Relaxed structures from a DFT study of interstitial Cl in amorphous In-Ga-Zn oxide (In:Ga:Zn = 1:1:4)

They can include metastable forms and reference structures, such as a clean host or a free molecule. Learned potentials proposed many of the starting structures, and made any amorphous part.

A periodic cell (ClGa12In12O84Zn48, charge -1), relaxed in r2SCAN:
157
Lattice="12.4251 0 0 0 12.4251 0 0 0 12.4251" pbc="T T T"
Zn 5.994 9.342 0.281
O 4.218 0.343 0.442
Zn 6.033 0.955 0.37
Zn 3.763 4.626 0.36
Zn 10.729 3.328 0.484
O 9.774 10.204 0.478
O 2.275 10.735 0.621
O 2.035 3.595 0.728
Ga 10.533 8.564 0.831
Zn 7.549 3.954 0.882
Ga 1.2 12.3 0.883
O 11.127 5.19 1.007
In 0.796 5.569 1.116
O 2.713 6.277 1.091
O 4.443 8.41 1.13
O 12.311 8.611 1.233
O 11.782 12.113 1.173
Zn 7.558 6.918 1.279
O 9.031 0.421 1.457
O 9.469 7.361 1.694
Zn 8.459 10.903 1.686
O 5.04 4.866 1.762
O 6.77 10.108 1.852
O 1.693 0.91 2.249
O 10.805 2.528 2.162
Zn 3.473 9.866 2.159
Ga 10.696 0.736 2.292
O 6.185 1.457 2.254
Zn 4.309 0.652 2.432
Ga 2.08 2.716 2.368
O 8.078 4.421 2.645
In 4.244 6.702 2.551
Zn 10.676 6.115 2.707
Zn 5.446 3.364 2.865
O 6.466 6.967 2.881
O 0.246 6.467 3.031
Zn 7.758 0.676 3.086
O 3.725 2.415 3.135
O 2.681 8.495 3.235
In 0.567 8.582 3.343
Zn 6.594 8.858 3.261
O 3.785 11.452 3.294
Zn 9.464 3.371 3.367
O 1.093 3.765 3.468
O 8.885 11.402 3.532
O 0.653 10.684 3.583
Zn 1.915 12.061 3.929
O 10.966 8.943 4.02
O 11.15 0.546 4.057
Zn 7.272 5.509 4.08
Zn 1.48 5.494 4.331
O 8.264 1.954 4.413
O 3.355 6.161 4.408
O 9.741 6.157 4.383
O 5.861 4.098 4.645
In 11.268 10.964 4.618
Zn 0.135 2.597 4.712
O 5.297 9.063 4.711
O 10.746 3.346 4.845
O 8.071 8.734 4.809
Zn 4.851 11.05 4.89
Ga 9.772 7.906 4.951
Ga 8.225 10.61 5.008
O 1.644 1.196 5.063
Zn 3.293 2.297 5.09
Zn 9.937 1.537 5.265
In 3.288 8.36 5.263
Zn 6.655 2.441 5.407
O 6.689 11.523 5.432
O 4.985 1.386 5.558
Zn 10.838 5.107 5.628
O 1.197 8.524 5.763
In 4.599 5.155 5.993
O 0.294 5.712 5.989
O 7.074 6.074 6.023
O 3.187 10.522 5.983
O 2.914 3.895 6.142
In 6.445 8.043 6.249
O 9.66 10.684 6.165
O 12.365 11.534 6.428
O 4.506 7.225 6.579
O 10.373 7.811 6.724
Zn 1.32 10.214 6.717
O 0.252 2.814 6.843
Zn 12.387 7.506 6.782
In 0.962 0.877 7.067
O 10.263 1.217 7.08
O 7.295 2.95 7.224
Zn 4.705 1.214 7.343
Zn 7.874 4.907 7.347
O 9.829 4.873 7.328
Zn 6.964 11.446 7.308
In 1.405 4.553 7.417
Zn 10.718 11.822 7.497
O 7.208 9.47 7.563
Zn 9.192 9.13 7.722
O 2.888 0.526 7.831
Zn 10.977 3.231 7.768
Zn 3.709 11.084 7.774
Zn 8.627 1.798 7.977
O 4.774 4.825 8.153
Zn 4.136 7.068 8.48
O 3.957 9.223 8.481
O 5.463 11.548 8.547
O 8.011 0.052 8.647
Zn 6.025 3.495 8.709
O 12.189 4.694 8.744
O 2.405 6.062 8.695
In 10.405 6.389 8.672
O 12.155 7.648 8.828
O 1.096 10.331 8.767
O 10.24 10.494 8.884
O 0.028 0.548 9.02
O 5.145 1.806 9.105
O 8.868 7.7 9.131
O 9.826 2.604 9.311
O 7.4 4.733 9.419
O 5.791 7.494 9.389
Zn 11.829 9.464 9.41
In 5.889 9.563 9.434
Zn 3.245 1.339 9.616
Zn 3.509 4.665 9.69
Zn 2.619 9.532 9.719
Zn 6.291 0.424 9.802
Ga 8.929 11.443 9.868
Zn 1.184 6.896 9.96
Zn 11.212 1.542 10.111
O 2.525 3.039 10.062
Ga 0.992 11.837 10.104
O 2.893 11.743 10.246
Zn 8.828 3.882 10.396
O 7.841 10.085 10.385
Ga 11.986 4.582 10.548
O 10.26 5.276 10.51
In 6.441 6.121 10.755
Ga 8.612 8.448 10.8
O 10.051 0.047 10.998
O 2.104 8.309 11.076
O 12.318 10.539 11.138
O 4.337 5.762 11.207
O 4.924 10.127 11.302
O 7.163 0.258 11.449
O 11.924 2.927 11.363
O 0.722 5.685 11.402
O 10.252 7.96 11.509
O 1.074 0.626 11.638
Zn 1.465 2.551 11.596
Cl 5.751 3.13 11.837
O 7.178 7.968 11.929
Ga 3.71 11.359 11.872
Zn 8.713 1.156 12.113
Zn 3.517 7.406 12.099
O 8.925 3.029 12.169
Zn 9.81 6.103 12.227
Ga 10.976 11.343 12.153
O 7.857 5.562 12.272
Zn 1.037 9.298 12.343

A periodic cell (ClGa12In12O84Zn48, charge -1), relaxed in HSE06:
157
Lattice="12.4251 0 0 0 12.4251 0 0 0 12.4251" pbc="T T T"
Zn 5.972 9.309 0.271
O 4.207 0.34 0.441
Zn 6.008 0.983 0.358
Zn 3.758 4.624 0.366
Zn 10.74 3.323 0.497
O 9.777 10.213 0.475
O 2.271 10.741 0.624
O 2.021 3.595 0.743
Ga 10.528 8.578 0.821
Zn 7.591 3.953 0.88
Ga 1.196 12.303 0.879
O 11.144 5.186 1.004
In 0.802 5.56 1.104
O 2.705 6.271 1.095
O 4.421 8.397 1.137
O 12.299 8.643 1.231
O 11.78 12.123 1.161
Zn 7.573 6.916 1.273
O 9.023 0.423 1.438
O 9.482 7.365 1.679
Zn 8.43 10.911 1.655
O 5.016 4.866 1.778
O 6.76 10.079 1.823
O 1.679 0.913 2.244
O 6.17 1.478 2.246
O 10.791 2.51 2.169
Zn 3.462 9.866 2.171
Ga 10.674 0.72 2.284
Zn 4.312 0.654 2.43
Ga 2.066 2.714 2.376
In 4.241 6.698 2.543
O 8.08 4.418 2.654
Zn 10.703 6.144 2.696
Zn 5.419 3.368 2.88
O 6.459 6.966 2.861
O 0.267 6.484 3.004
Zn 7.735 0.695 3.084
O 3.706 2.408 3.139
O 2.667 8.502 3.248
In 0.568 8.593 3.32
Zn 6.597 8.853 3.25
O 3.787 11.459 3.301
Zn 9.46 3.355 3.379
O 1.1 3.773 3.477
O 8.769 11.428 3.5
O 0.67 10.681 3.602
Zn 1.914 12.084 3.919
O 11.095 0.487 4.041
O 10.981 8.954 4.021
Zn 7.245 5.514 4.067
Zn 1.483 5.513 4.322
O 8.259 1.964 4.418
O 3.361 6.178 4.399
O 9.778 6.183 4.372
In 11.306 10.949 4.641
O 5.841 4.12 4.658
O 5.292 9.04 4.697
Zn 0.16 2.65 4.76
O 8.077 8.748 4.797
O 10.751 3.341 4.863
Ga 9.775 7.924 4.945
Zn 4.847 11.02 4.891
Ga 8.213 10.625 4.995
O 1.638 1.202 5.081
Zn 3.29 2.31 5.096
Zn 9.942 1.524 5.252
In 3.286 8.352 5.26
Zn 6.662 2.473 5.424
O 6.669 11.494 5.47
O 4.989 1.432 5.577
Zn 10.823 5.116 5.626
O 1.211 8.518 5.779
In 4.576 5.16 5.993
O 0.293 5.712 5.985
O 7.109 6.095 6.013
O 3.209 10.498 6.007
O 2.893 3.92 6.138
O 9.666 10.702 6.121
In 6.448 8.04 6.219
O 12.381 11.537 6.441
O 4.516 7.221 6.568
O 10.373 7.827 6.714
Zn 1.336 10.209 6.719
Zn 12.379 7.506 6.771
O 0.271 2.814 6.87
In 0.967 0.876 7.079
O 10.264 1.219 7.073
O 7.317 2.965 7.235
Zn 4.693 1.21 7.349
O 9.842 4.895 7.341
Zn 6.969 11.403 7.333
In 1.396 4.573 7.413
Zn 7.882 4.925 7.353
Zn 10.704 11.817 7.469
O 7.204 9.429 7.563
Zn 9.181 9.102 7.729
O 2.888 0.518 7.839
Zn 10.981 3.239 7.766
Zn 3.719 11.067 7.794
Zn 8.637 1.792 7.982
O 4.772 4.814 8.137
Zn 4.148 7.067 8.469
O 3.957 9.205 8.506
O 8.021 0.042 8.646
O 5.47 11.519 8.567
Zn 6.032 3.496 8.7
O 2.409 6.052 8.692
In 10.42 6.39 8.686
O 12.202 4.698 8.752
O 12.151 7.646 8.825
O 1.106 10.334 8.773
O 10.236 10.486 8.86
O 0.049 0.559 9.027
O 5.161 1.798 9.105
O 8.879 7.679 9.139
O 9.839 2.608 9.306
O 7.396 4.735 9.431
O 5.787 7.485 9.419
In 5.881 9.541 9.445
Zn 11.838 9.474 9.394
Zn 3.261 1.34 9.618
Zn 3.515 4.664 9.688
Zn 2.624 9.542 9.742
Zn 6.301 0.409 9.796
Ga 8.937 11.426 9.856
Zn 1.183 6.887 9.954
Zn 11.216 1.54 10.113
O 2.552 3.032 10.089
Ga 0.995 11.84 10.106
O 2.89 11.733 10.257
Zn 8.842 3.891 10.393
O 7.844 10.073 10.368
O 10.274 5.279 10.511
Ga 11.989 4.575 10.551
In 6.44 6.107 10.763
Ga 8.604 8.435 10.795
O 10.05 0.033 10.982
O 2.092 8.303 11.078
O 12.314 10.549 11.133
O 4.343 5.753 11.212
O 4.907 10.116 11.301
O 11.93 2.926 11.364
O 0.721 5.678 11.4
O 7.148 0.27 11.456
O 10.241 7.967 11.51
O 1.084 0.624 11.639
Zn 1.468 2.551 11.601
Cl 5.768 3.15 11.84
O 7.176 7.952 11.917
Ga 3.706 11.354 11.879
Zn 8.712 1.149 12.096
Zn 3.502 7.393 12.1
O 8.944 3.022 12.16
Zn 9.825 6.107 12.228
Ga 10.974 11.347 12.15
O 7.868 5.562 12.266
Zn 1.031 9.309 12.335
